Relaxed structures from a DFT study of interstitial Si at the Si core of the basal 90° Shockley partial in SiC (P63mc)

They can include metastable forms and reference structures, such as a clean host or a free molecule. Learned potentials proposed many of the starting structures, and made any amorphous part.

The defect in the dipole's cell (C448Si449, charge -2), relaxed in r2SCAN:
897
Lattice="19.5527 -20.1928 -1.5565 17.7566 20.1928 1.5522 0 0 12.3107" pbc="T T T"
Si 8.976 -2.391 -0.184
C 8.891 -5.511 -0.063
C 17.6 -17.967 -0.001
Si 19.381 -17.344 0
C 19.46 -15.45 -0.006
Si 15.935 -14.808 -0.007
Si 21.244 -14.824 -0.008
C 15.967 -12.914 -0.009
C 21.283 -12.922 -0.012
Si 14.199 -12.292 -0.011
Si 19.509 -12.293 -0.01
Si 24.852 -12.302 -0.021
C 14.199 -10.414 -0.012
C 19.516 -10.401 -0.011
C 24.864 -10.391 -0.017
Si 12.424 -9.805 -0.014
Si 17.736 -9.774 -0.011
Si 23.079 -9.753 -0.014
Si 28.433 -9.75 -0.019
C 12.406 -7.928 -0.019
C 17.711 -7.881 -0.012
C 23.066 -7.847 -0.015
C 28.45 -7.823 -0.014
Si 8.883 -7.362 -0.035
Si 14.164 -7.294 -0.013
Si 19.479 -7.246 -0.012
Si 24.849 -7.19 -0.016
Si 30.258 -7.225 0
C 14.122 -5.415 -0.01
C 19.417 -5.356 -0.012
C 24.804 -5.291 -0.016
C 30.314 -5.344 0.015
Si 10.644 -4.895 -0.02
Si 5.418 -4.816 -0.02
Si 15.864 -4.756 -0.009
Si 21.181 -4.706 -0.015
Si 32.142 -4.708 0.01
Si 26.588 -4.584 0.007
C 10.652 -3.063 -0.01
C 5.506 -2.93 -0.017
C 15.759 -2.864 -0.003
C 21.046 -2.811 -0.016
Si 13.979 -2.26 0
Si 3.808 -2.24 0.014
Si 19.237 -2.2 -0.01
Si 24.519 -2.113 0.032
C 13.771 -0.372 0.024
C 19.021 -0.314 -0.007
C 36.048 -0.307 0.008
C 30.828 -0.234 -0.008
C 32.382 -2.824 0.055
C 26.337 -2.69 0.094
Si 30.644 -2.166 0.08
C 4.071 -0.346 0.076
Si 5.94 0.243 0.124
Si 11.983 0.225 0.069
Si 27.165 0.503 0.318
Si 9.403 0.202 1.201
C 8.079 -3.033 1.364
Si 27.746 -2.034 1.411
Si 25.066 0.526 1.391
C 8.964 2.094 1.413
C 20.247 -17.981 1.542
C 22.124 -15.465 1.532
C 16.807 -15.439 1.533
Si 18.582 -14.815 1.531
Si 23.921 -14.847 1.523
C 13.321 -12.895 1.531
C 18.621 -12.918 1.529
C 23.954 -12.935 1.521
Si 16.851 -12.292 1.529
Si 22.176 -12.294 1.526
C 11.545 -10.423 1.526
C 16.854 -10.407 1.527
C 22.187 -10.394 1.526
C 27.539 -10.403 1.52
Si 9.77 -9.818 1.522
Si 15.078 -9.79 1.527
Si 20.403 -9.765 1.527
Si 25.76 -9.742 1.522
C 9.763 -7.951 1.511
C 15.055 -7.904 1.525
C 20.381 -7.866 1.527
C 25.761 -7.822 1.522
Si 11.526 -7.336 1.525
Si 16.815 -7.266 1.527
Si 22.158 -7.225 1.525
Si 27.551 -7.164 1.523
C 6.263 -5.461 1.516
C 11.505 -5.473 1.528
C 16.759 -5.379 1.529
C 22.097 -5.334 1.525
C 27.559 -5.244 1.523
Si 8.034 -4.883 1.458
Si 13.236 -4.796 1.528
Si 18.511 -4.731 1.528
Si 23.871 -4.668 1.525
Si 29.414 -4.666 1.536
C 2.916 -2.875 1.546
C 13.16 -2.904 1.538
C 18.387 -2.838 1.53
C 29.544 -2.792 1.544
Si 6.383 -2.361 1.527
Si 11.393 -2.317 1.524
Si 16.591 -2.222 1.538
Si 21.885 -2.174 1.539
C 21.642 -0.292 1.53
C 33.447 -0.29 1.549
Si 19.859 0.327 1.539
Si 29.976 0.373 1.518
C 14.366 2.174 1.548
C 19.696 2.221 1.539
C 24.888 2.386 1.536
Si 5.186 2.799 1.546
Si 10.746 2.756 1.514
Si 16.137 2.818 1.543
Si 21.442 2.866 1.538
Si 31.859 2.876 1.547
C 5.251 4.7 1.537
C 10.682 4.659 1.53
C 16.056 4.709 1.54
C 21.377 4.752 1.543
C 31.92 4.769 1.548
Si 7.056 5.312 1.509
Si 12.463 5.315 1.538
Si 17.827 5.353 1.54
Si 28.416 5.437 1.547
C 7.077 7.234 1.526
C 12.44 7.223 1.54
C 17.792 7.248 1.541
C 23.108 7.286 1.547
C 28.419 7.309 1.544
Si 10.652 7.857 1.538
Si 16.009 7.866 1.542
Si 21.335 7.886 1.543
Si 26.646 7.904 1.546
C 10.659 9.771 1.544
C 16.009 9.758 1.545
C 21.327 9.764 1.542
C 26.641 9.769 1.538
Si 14.232 10.396 1.546
Si 19.558 10.393 1.544
Si 24.867 10.376 1.539
C 24.867 12.245 1.535
C 19.578 12.283 1.547
Si 21.352 12.895 1.543
C 21.401 14.777 1.545
C 23.689 -2.779 1.553
Si 33.232 -2.181 1.579
C 11.15 -0.426 1.59
C 1.37 -0.318 1.561
C 16.368 -0.336 1.555
Si 3.168 0.302 1.573
Si 14.554 0.28 1.58
Si 35.21 0.331 1.552
C 3.363 2.195 1.556
C 30.087 2.277 1.564
Si 26.651 2.968 1.586
C 26.652 4.834 1.568
Si 23.131 5.407 1.55
C 14.264 12.298 1.552
Si 16.051 12.925 1.551
C 16.122 14.816 1.557
Si 17.913 15.446 1.555
C 18.05 17.34 1.564
Si 16.305 17.989 1.567
C 28.18 -0.205 1.723
C 6.754 -0.524 1.76
C 8.283 -0.531 2.474
Si 8.813 -2.362 2.907
Si 8.883 -7.349 3.045
C 8.88 -5.487 3.02
Si 10.618 -4.84 3.049
Si 26.628 -4.582 3.049
C 26.585 -2.663 3.013
Si 24.679 -2.114 3.02
C 30.839 -0.258 3.042
C 24.371 -0.234 2.988
Si 22.53 0.356 3.039
Si 7.941 2.72 2.973
C 7.953 4.643 3.026
C 17.583 -17.969 3.077
Si 19.37 -17.345 3.076
C 19.454 -15.451 3.072
Si 15.943 -14.796 3.072
Si 21.24 -14.824 3.069
C 15.973 -12.907 3.07
C 21.281 -12.921 3.065
Si 14.202 -12.293 3.071
Si 19.507 -12.293 3.068
Si 24.854 -12.305 3.057
C 14.201 -10.417 3.068
C 19.515 -10.401 3.067
C 24.866 -10.394 3.061
Si 12.427 -9.81 3.065
Si 17.735 -9.776 3.067
Si 23.082 -9.751 3.063
Si 28.432 -9.75 3.061
C 12.412 -7.938 3.059
C 17.71 -7.882 3.067
C 23.072 -7.841 3.063
C 28.445 -7.823 3.067
Si 14.166 -7.296 3.063
Si 19.479 -7.247 3.066
Si 24.858 -7.184 3.06
Si 30.246 -7.208 3.081
C 14.124 -5.417 3.063
C 19.417 -5.358 3.067
C 24.827 -5.277 3.056
C 30.281 -5.303 3.096
Si 5.42 -4.822 3.066
Si 15.862 -4.755 3.068
Si 21.181 -4.709 3.065
Si 32.111 -4.703 3.084
C 5.514 -2.944 3.074
C 10.576 -2.944 3.055
C 15.752 -2.861 3.073
C 21.034 -2.819 3.072
C 32.23 -2.81 3.095
Si 13.967 -2.254 3.082
Si 3.806 -2.25 3.084
Si 19.232 -2.203 3.073
Si 30.441 -2.122 3.093
C 3.989 -0.351 3.115
C 13.683 -0.371 3.137
C 19.012 -0.319 3.07
C 36.049 -0.306 3.101
Si 5.775 0.24 3.148
Si 0.533 0.319 3.109
Si 17.223 0.307 3.083
Si 32.585 0.347 3.07
C 6.074 2.132 3.069
C 11.652 2.117 3.085
C 17.048 2.201 3.079
C 22.331 2.247 3.073
C 32.716 2.246 3.088
C 27.517 2.374 3.142
Si 2.495 2.831 3.098
Si 13.441 2.78 3.087
Si 18.804 2.841 3.075
Si 24.055 2.924 3.088
Si 34.488 2.861 3.085
Si 29.273 2.978 3.094
C 13.368 4.678 3.079
C 18.725 4.729 3.078
C 24.014 4.8 3.094
C 29.294 4.838 3.085
Si 9.755 5.281 3.064
Si 15.148 5.332 3.08
Si 20.487 5.373 3.079
Si 25.774 5.433 3.1
Si 31.064 5.418 3.085
C 9.755 7.208 3.075
C 15.118 7.233 3.081
C 20.454 7.262 3.08
C 25.761 7.305 3.088
Si 7.977 7.871 3.068
Si 13.331 7.857 3.082
Si 18.678 7.875 3.08
Si 23.989 7.899 3.083
Si 29.304 7.902 3.083
C 13.336 9.757 3.085
C 18.672 9.761 3.082
C 23.982 9.767 3.079
Si 11.558 10.412 3.087
Si 16.9 10.395 3.084
Si 22.211 10.386 3.08
C 11.586 12.321 3.099
C 16.929 12.29 3.089
C 22.221 12.267 3.081
Si 13.383 12.938 3.096
Si 18.707 12.914 3.088
Si 23.993 12.863 3.074
C 13.452 14.828 3.108
C 18.772 14.802 3.092
Si 20.554 15.424 3.088
Si 15.258 15.459 3.104
C 15.423 17.351 3.125
Si 18.941 17.977 3.104
Si 11.811 0.216 3.185
Si 27.876 0.557 3.434
Si 8.343 0.212 4.294
C 8.066 -3.013 4.497
Si 29.971 0.521 4.494
C 8.795 2.081 4.503
C 20.241 -17.979 4.614
C 22.122 -15.464 4.606
C 16.803 -15.443 4.613
Si 18.579 -14.817 4.612
Si 23.919 -14.846 4.598
C 13.317 -12.904 4.61
C 18.62 -12.919 4.608
C 23.953 -12.935 4.597
Si 16.85 -12.293 4.61
Si 22.176 -12.294 4.602
C 11.545 -10.424 4.604
C 16.854 -10.407 4.607
C 22.188 -10.393 4.603
C 27.538 -10.404 4.598
Si 9.771 -9.82 4.598
Si 15.077 -9.788 4.606
Si 20.404 -9.763 4.604
Si 25.759 -9.743 4.6
C 9.763 -7.954 4.584
C 15.054 -7.902 4.604
C 20.385 -7.863 4.604
C 25.759 -7.822 4.602
Si 11.525 -7.334 4.589
Si 16.814 -7.266 4.605
Si 22.164 -7.219 4.602
Si 27.546 -7.162 4.605
C 6.265 -5.468 4.598
C 11.504 -5.468 4.582
C 16.756 -5.38 4.606
C 22.113 -5.323 4.6
C 27.536 -5.236 4.611
Si 8.026 -4.875 4.557
Si 13.242 -4.807 4.602
Si 18.509 -4.732 4.605
Si 23.897 -4.659 4.594
Si 29.349 -4.601 4.615
C 2.925 -2.87 4.626
C 13.174 -2.926 4.611
C 18.377 -2.841 4.606
C 23.789 -2.761 4.579
C 29.353 -2.636 4.622
Si 11.412 -2.37 4.625
Si 6.388 -2.302 4.61
Si 16.588 -2.223 4.612
Si 21.927 -2.173 4.59
Si 33.155 -2.18 4.626
Si 27.364 -2.061 4.632
C 16.378 -0.337 4.619
C 21.661 -0.293 4.569
C 33.385 -0.289 4.629
Si 14.578 0.282 4.637
Si 19.866 0.324 4.594
Si 35.178 0.331 4.632
Si 25.098 0.385 4.581
C 3.379 2.189 4.64
C 14.381 2.176 4.621
C 19.697 2.219 4.61
C 24.938 2.287 4.62
C 30.134 2.379 4.631
Si 10.676 2.684 4.598
Si 5.206 2.784 4.63
Si 16.144 2.822 4.617
Si 21.443 2.863 4.607
Si 31.885 2.919 4.629
C 10.65 4.618 4.609
C 5.258 4.69 4.617
C 16.059 4.711 4.617
C 21.376 4.751 4.614
C 26.649 4.831 4.643
C 31.936 4.796 4.625
Si 7.063 5.299 4.588
Si 12.446 5.295 4.615
Si 17.828 5.354 4.616
Si 23.128 5.414 4.619
Si 28.418 5.43 4.634
C 7.079 7.226 4.604
C 12.432 7.212 4.618
C 17.793 7.248 4.619
C 23.105 7.29 4.62
C 28.419 7.304 4.625
Si 10.649 7.856 4.615
Si 16.01 7.866 4.619
Si 21.334 7.888 4.619
Si 26.646 7.904 4.623
C 10.656 9.769 4.621
C 16.01 9.758 4.622
C 21.326 9.765 4.619
C 26.641 9.767 4.614
Si 14.234 10.397 4.625
Si 19.558 10.393 4.621
Si 24.868 10.379 4.616
C 24.868 12.25 4.612
C 14.266 12.298 4.632
C 19.579 12.281 4.624
Si 16.053 12.923 4.631
Si 21.352 12.894 4.621
C 16.125 14.813 4.639
C 21.402 14.774 4.624
Si 17.916 15.446 4.636
C 18.053 17.342 4.649
C 6.602 -0.404 4.69
C 1.392 -0.319 4.653
Si 3.199 0.298 4.674
Si 26.657 2.966 4.666
Si 16.309 17.99 4.654
C 11.018 -0.54 4.835
C 26.869 -0.228 4.78
C 9.481 -0.559 5.514
Si 8.977 -2.391 5.972
C 19.457 -15.452 6.149
Si 21.243 -14.825 6.146
C 15.966 -12.916 6.147
C 21.283 -12.922 6.143
Si 14.198 -12.294 6.149
Si 19.508 -12.293 6.145
Si 24.852 -12.303 6.135
C 14.199 -10.416 6.144
C 19.516 -10.4 6.143
C 24.864 -10.393 6.139
Si 12.424 -9.806 6.142
Si 17.736 -9.775 6.145
Si 23.081 -9.752 6.141
Si 28.432 -9.751 6.138
C 12.406 -7.928 6.136
C 17.711 -7.881 6.143
C 23.07 -7.843 6.142
C 28.444 -7.824 6.144
Si 8.883 -7.362 6.12
Si 14.164 -7.295 6.143
Si 19.48 -7.246 6.143
Si 24.855 -7.188 6.142
Si 30.243 -7.203 6.142
C 8.891 -5.511 6.093
C 14.121 -5.416 6.145
C 19.418 -5.357 6.141
C 24.819 -5.281 6.143
C 30.273 -5.292 6.143
Si 10.644 -4.895 6.136
Si 5.419 -4.817 6.136
Si 15.863 -4.757 6.146
Si 21.183 -4.707 6.136
C 10.653 -3.063 6.145
C 5.509 -2.93 6.139
C 21.04 -2.815 6.121
Si 19.233 -2.202 6.136
Si 24.622 -2.113 6.146
C 19.018 -0.316 6.14
C 24.207 -0.256 6.089
C 30.65 -0.222 6.11
Si 22.463 0.35 6.116
Si 32.501 0.357 6.147
C 11.679 2.118 6.141
C 22.318 2.248 6.14
Si 7.952 2.724 6.091
Si 24.043 2.933 6.14
C 7.956 4.646 6.126
C 24.011 4.807 6.149
Si 9.755 5.284 6.144
Si 7.976 7.87 6.146
C 17.588 -17.969 6.151
Si 19.373 -17.346 6.154
Si 15.931 -14.81 6.152
Si 32.099 -4.693 6.153
Si 26.617 -4.605 6.171
C 15.756 -2.865 6.152
C 32.192 -2.791 6.153
C 26.555 -2.688 6.216
Si 13.977 -2.26 6.156
Si 3.812 -2.24 6.17
Si 30.383 -2.108 6.156
C 13.77 -0.372 6.18
C 4.075 -0.347 6.233
C 36.042 -0.307 6.16
Si 11.982 0.225 6.224
Si 0.519 0.321 6.175
Si 17.216 0.307 6.158
C 6.104 2.141 6.186
C 17.046 2.2 6.157
C 32.698 2.246 6.169
C 27.489 2.355 6.222
Si 2.49 2.834 6.171
Si 13.453 2.792 6.151
Si 18.804 2.839 6.151
Si 29.255 2.926 6.188
Si 34.477 2.856 6.169
C 13.373 4.685 6.154
C 18.725 4.727 6.154
C 29.283 4.806 6.174
Si 15.151 5.335 6.155
Si 20.487 5.371 6.153
Si 25.771 5.443 6.171
Si 31.054 5.404 6.167
C 9.756 7.21 6.152
C 15.119 7.235 6.157
C 20.455 7.261 6.157
C 25.759 7.311 6.162
Si 13.33 7.856 6.156
Si 18.678 7.875 6.158
Si 23.987 7.901 6.158
Si 29.304 7.901 6.163
C 13.335 9.757 6.16
C 18.673 9.76 6.16
C 23.981 9.769 6.155
Si 11.557 10.413 6.161
Si 16.901 10.393 6.162
Si 22.211 10.387 6.158
C 11.583 12.324 6.168
C 16.932 12.288 6.166
C 22.221 12.266 6.159
Si 13.38 12.943 6.17
Si 18.71 12.913 6.165
Si 23.994 12.859 6.153
C 13.44 14.838 6.177
C 18.776 14.801 6.169
Si 20.557 15.426 6.167
Si 15.247 15.461 6.174
C 15.372 17.358 6.181
Si 18.952 17.977 6.183
Si 5.943 0.243 6.281
Si 27.147 0.53 6.512
Si 9.403 0.202 7.357
C 8.08 -3.033 7.52
Si 8.034 -4.883 7.614
C 23.687 -2.782 7.637
Si 25.044 0.541 7.555
C 8.964 2.094 7.569
C 20.245 -17.982 7.693
C 22.124 -15.465 7.687
C 16.808 -15.44 7.688
Si 18.581 -14.815 7.687
Si 23.92 -14.848 7.678
C 13.319 -12.902 7.688
C 18.622 -12.918 7.684
C 23.954 -12.936 7.677
Si 16.85 -12.295 7.685
Si 22.176 -12.294 7.681
C 11.545 -10.424 7.682
C 16.854 -10.408 7.683
C 22.187 -10.395 7.68
C 27.539 -10.403 7.677
Si 9.77 -9.82 7.679
Si 15.077 -9.791 7.683
Si 20.403 -9.765 7.682
Si 25.759 -9.744 7.678
C 9.762 -7.952 7.667
C 15.055 -7.905 7.68
C 20.381 -7.867 7.682
C 25.759 -7.825 7.681
Si 11.526 -7.337 7.681
Si 16.815 -7.266 7.682
Si 22.157 -7.226 7.681
Si 27.549 -7.172 7.689
C 6.264 -5.462 7.673
C 11.505 -5.473 7.684
C 16.759 -5.38 7.683
C 22.097 -5.334 7.678
C 27.552 -5.255 7.699
Si 13.236 -4.796 7.683
Si 18.511 -4.731 7.681
Si 23.869 -4.671 7.674
Si 29.398 -4.659 7.707
C 2.916 -2.875 7.699
C 13.16 -2.904 7.695
C 18.386 -2.838 7.68
C 29.472 -2.771 7.742
Si 6.384 -2.361 7.684
Si 11.393 -2.317 7.68
Si 16.591 -2.222 7.691
Si 21.881 -2.174 7.657
Si 33.197 -2.183 7.672
C 11.15 -0.426 7.746
C 1.37 -0.319 7.712
C 16.368 -0.335 7.708
C 21.636 -0.292 7.661
C 33.396 -0.288 7.668
Si 3.168 0.302 7.727
Si 14.554 0.28 7.735
Si 19.855 0.328 7.68
Si 35.182 0.331 7.689
Si 29.914 0.379 7.735
C 3.363 2.194 7.71
C 14.366 2.174 7.702
C 19.695 2.221 7.687
C 30.072 2.273 7.727
C 24.87 2.396 7.693
Si 5.186 2.799 7.701
Si 10.745 2.756 7.67
Si 16.138 2.818 7.696
Si 21.441 2.867 7.681
Si 31.844 2.873 7.714
Si 26.625 3.003 7.746
C 5.25 4.7 7.692
C 10.682 4.658 7.686
C 16.056 4.709 7.695
C 21.377 4.753 7.691
C 31.916 4.765 7.707
C 26.645 4.859 7.714
Si 7.056 5.312 7.664
Si 12.463 5.314 7.694
Si 17.827 5.352 7.694
Si 23.131 5.41 7.693
Si 28.418 5.432 7.713
C 7.077 7.234 7.681
C 12.44 7.223 7.696
C 17.792 7.247 7.696
C 23.108 7.288 7.695
C 28.42 7.307 7.702
Si 10.651 7.855 7.692
Si 16.01 7.865 7.697
Si 21.335 7.886 7.695
Si 26.646 7.902 7.702
C 10.656 9.769 7.697
C 16.009 9.757 7.7
C 21.327 9.764 7.697
C 26.641 9.768 7.693
Si 14.233 10.396 7.699
Si 19.559 10.392 7.699
Si 24.867 10.376 7.694
C 24.867 12.245 7.691
C 14.266 12.296 7.703
C 19.58 12.282 7.703
Si 16.052 12.923 7.704
Si 21.353 12.894 7.699
C 16.123 14.813 7.706
C 21.403 14.776 7.701
Si 17.914 15.445 7.707
C 18.048 17.341 7.711
Si 16.302 17.99 7.709
Si 27.646 -2.08 7.774
C 28.137 -0.253 7.846
C 6.755 -0.524 7.916
C 8.283 -0.531 8.63
C 26.37 -2.69 9.112
Si 8.813 -2.362 9.063
Si 24.548 -2.109 9.136
C 24.298 -0.22 9.13
Si 7.94 2.72 9.128
C 17.593 -17.969 9.229
Si 19.374 -17.345 9.23
C 19.457 -15.45 9.226
Si 15.939 -14.802 9.227
Si 21.242 -14.823 9.224
C 15.972 -12.911 9.226
C 21.282 -12.921 9.22
Si 14.201 -12.297 9.226
Si 19.508 -12.293 9.222
Si 24.854 -12.305 9.213
C 14.201 -10.418 9.223
C 19.515 -10.401 9.221
C 24.865 -10.393 9.218
Si 12.427 -9.81 9.22
Si 17.735 -9.776 9.222
Si 23.08 -9.754 9.22
Si 28.433 -9.749 9.219
C 12.413 -7.938 9.215
C 17.71 -7.882 9.221
C 23.067 -7.846 9.22
C 28.449 -7.823 9.226
Si 8.883 -7.35 9.201
Si 14.167 -7.296 9.218
Si 19.478 -7.247 9.221
Si 24.85 -7.191 9.22
Si 30.256 -7.22 9.224
C 8.88 -5.487 9.176
C 14.125 -5.416 9.218
C 19.415 -5.358 9.22
C 24.808 -5.29 9.218
C 30.308 -5.333 9.226
Si 5.418 -4.822 9.222
Si 10.618 -4.84 9.204
Si 15.863 -4.754 9.223
Si 21.178 -4.708 9.216
Si 32.137 -4.709 9.226
Si 26.594 -4.596 9.218
C 5.511 -2.944 9.23
C 10.576 -2.944 9.211
C 15.755 -2.86 9.229
C 21.038 -2.816 9.209
C 32.344 -2.832 9.196
Si 13.969 -2.254 9.238
Si 3.803 -2.25 9.239
Si 19.233 -2.201 9.219
Si 30.588 -2.159 9.224
C 19.012 -0.316 9.219
C 30.863 -0.285 9.176
C 36.037 -0.306 9.236
Si 17.223 0.308 9.235
Si 32.582 0.35 9.224
Si 22.486 0.366 9.18
C 6.073 2.132 9.224
C 11.653 2.117 9.24
C 17.048 2.202 9.232
C 32.714 2.246 9.246
C 22.308 2.256 9.222
Si 13.442 2.78 9.243
Si 18.804 2.842 9.227
Si 34.485 2.862 9.244
Si 24.024 2.955 9.235
C 7.953 4.643 9.182
C 13.369 4.678 9.234
C 18.726 4.729 9.231
C 24.004 4.821 9.24
C 29.289 4.81 9.248
Si 9.755 5.281 9.22
Si 15.149 5.332 9.235
Si 20.488 5.373 9.231
Si 31.055 5.405 9.247
C 9.755 7.208 9.23
C 15.118 7.234 9.236
C 20.456 7.262 9.234
C 25.76 7.309 9.244
Si 7.976 7.87 9.224
Si 13.331 7.857 9.237
Si 18.679 7.875 9.235
Si 23.988 7.899 9.237
Si 29.304 7.899 9.24
C 13.335 9.758 9.239
C 18.672 9.761 9.237
C 23.981 9.767 9.234
Si 11.557 10.414 9.234
Si 16.9 10.394 9.239
Si 22.211 10.386 9.236
C 11.583 12.326 9.235
C 16.929 12.29 9.242
C 22.221 12.267 9.237
Si 13.381 12.941 9.237
Si 18.708 12.914 9.242
Si 23.994 12.862 9.23
C 13.446 14.832 9.235
C 18.772 14.802 9.245
Si 20.554 15.424 9.242
Si 15.251 15.461 9.242
C 15.4 17.356 9.233
C 3.987 -0.351 9.269
C 13.685 -0.371 9.293
Si 5.774 0.24 9.303
Si 11.812 0.216 9.341
Si 0.526 0.319 9.254
C 27.453 2.405 9.274
Si 2.494 2.83 9.251
Si 29.24 2.92 9.273
Si 25.77 5.439 9.256
Si 18.941 17.977 9.253
Si 27.835 0.581 9.529
Si 8.342 0.212 10.45
Si 29.928 0.426 10.641
C 9.764 -7.954 10.739
Si 11.525 -7.334 10.744
C 11.504 -5.468 10.737
Si 8.025 -4.875 10.712
C 8.064 -3.013 10.652
C 23.734 -2.762 10.734
Si 21.898 -2.168 10.746
Si 26.784 -1.942 10.747
C 21.641 -0.286 10.727
Si 24.964 0.481 10.728
C 8.794 2.081 10.659
Si 7.063 5.299 10.743
C 20.245 -17.979 10.769
C 22.123 -15.463 10.761
C 16.81 -15.439 10.767
Si 18.584 -14.814 10.766
Si 23.92 -14.846 10.753
C 13.317 -12.907 10.765
C 18.622 -12.917 10.763
C 23.953 -12.935 10.752
Si 16.851 -12.293 10.763
Si 22.176 -12.295 10.758
C 11.545 -10.424 10.759
C 16.854 -10.407 10.762
C 22.186 -10.396 10.758
C 27.539 -10.405 10.753
Si 9.771 -9.821 10.753
Si 15.078 -9.788 10.76
Si 20.403 -9.765 10.76
Si 25.763 -9.739 10.756
C 15.054 -7.902 10.759
C 20.381 -7.865 10.759
C 25.765 -7.814 10.758
Si 16.815 -7.265 10.76
Si 22.158 -7.223 10.758
Si 27.557 -7.141 10.763
C 6.264 -5.468 10.754
C 16.758 -5.379 10.761
C 22.099 -5.329 10.756
C 27.564 -5.184 10.769
Si 13.243 -4.807 10.757
Si 18.511 -4.731 10.76
Si 23.875 -4.665 10.752
Si 29.463 -4.642 10.783
C 2.917 -2.869 10.78
C 13.175 -2.926 10.766
C 29.962 -2.871 10.802
C 18.387 -2.838 10.761
Si 11.412 -2.37 10.78
Si 6.386 -2.302 10.765
Si 16.594 -2.222 10.768
Si 33.213 -2.187 10.773
C 6.601 -0.404 10.845
C 1.384 -0.319 10.803
C 16.383 -0.335 10.775
C 33.416 -0.29 10.772
Si 3.194 0.297 10.827
Si 14.58 0.282 10.793
Si 19.855 0.328 10.751
Si 35.192 0.33 10.781
C 3.377 2.189 10.793
C 14.383 2.176 10.776
C 19.689 2.221 10.766
C 30.125 2.322 10.81
C 24.868 2.351 10.774
Si 10.677 2.684 10.753
Si 5.205 2.784 10.785
Si 16.146 2.822 10.773
Si 21.433 2.868 10.765
Si 31.875 2.894 10.796
Si 26.622 2.964 10.81
C 10.65 4.619 10.765
C 5.258 4.69 10.772
C 16.061 4.711 10.772
C 21.374 4.755 10.771
C 26.641 4.833 10.802
C 31.933 4.781 10.781
Si 12.446 5.295 10.77
Si 17.83 5.354 10.772
Si 23.126 5.42 10.777
Si 28.414 5.421 10.787
C 7.079 7.226 10.759
C 12.432 7.213 10.773
C 17.794 7.248 10.774
C 23.105 7.294 10.777
C 28.418 7.3 10.779
Si 10.65 7.857 10.77
Si 16.011 7.867 10.774
Si 21.333 7.889 10.775
Si 26.646 7.901 10.781
C 10.658 9.771 10.774
C 16.009 9.759 10.777
C 21.325 9.765 10.775
C 26.641 9.766 10.771
Si 14.233 10.399 10.777
Si 19.557 10.393 10.777
Si 24.868 10.377 10.772
C 24.868 12.249 10.768
C 14.263 12.301 10.78
C 19.577 12.282 10.78
Si 16.05 12.926 10.781
Si 21.351 12.894 10.777
C 16.12 14.817 10.783
C 21.4 14.775 10.779
Si 17.912 15.448 10.784
C 18.046 17.344 10.79
Si 16.299 17.99 10.786
C 26.662 -0.07 10.862
C 11.019 -0.54 10.99
Si 28.779 -1.495 11.111
C 9.481 -0.559 11.669
Si 7.951 2.724 12.246
C 24.163 -0.244 12.256
Si 0.522 0.32 12.331
Si 17.217 0.307 12.318
Si 22.436 0.359 12.287
Si 32.588 0.36 12.322
C 6.103 2.141 12.341
C 11.679 2.118 12.296
C 17.046 2.201 12.315
C 32.73 2.249 12.327
C 22.303 2.255 12.305
Si 2.492 2.834 12.327
Si 13.454 2.792 12.306
Si 18.804 2.839 12.311
Si 29.256 2.916 12.334
Si 34.494 2.861 12.322
Si 24.023 2.952 12.31
C 7.957 4.647 12.281
C 13.374 4.685 12.309
C 18.726 4.728 12.312
C 24.003 4.818 12.316
C 29.28 4.801 12.326
Si 9.756 5.285 12.299
Si 15.152 5.335 12.31
Si 20.488 5.372 12.313
Si 25.771 5.435 12.334
Si 31.052 5.398 12.317
C 9.757 7.211 12.307
C 15.12 7.235 12.312
C 20.455 7.262 12.314
C 25.76 7.306 12.322
Si 7.977 7.87 12.301
Si 13.332 7.856 12.311
Si 18.678 7.875 12.314
Si 23.988 7.898 12.317
Si 29.304 7.9 12.315
C 13.337 9.757 12.314
C 18.672 9.762 12.316
C 23.981 9.767 12.312
Si 11.56 10.41 12.315
Si 16.9 10.395 12.317
Si 22.211 10.386 12.313
C 11.589 12.316 12.321
C 16.927 12.292 12.32
C 22.22 12.266 12.314
Si 13.382 12.94 12.323
Si 18.707 12.915 12.319
Si 23.994 12.859 12.308
C 13.452 14.832 12.328
C 18.771 14.804 12.323
Si 20.553 15.427 12.321
Si 15.256 15.462 12.327
C 15.412 17.354 12.331
Si 18.941 17.977 12.335
C 27.487 2.342 12.36
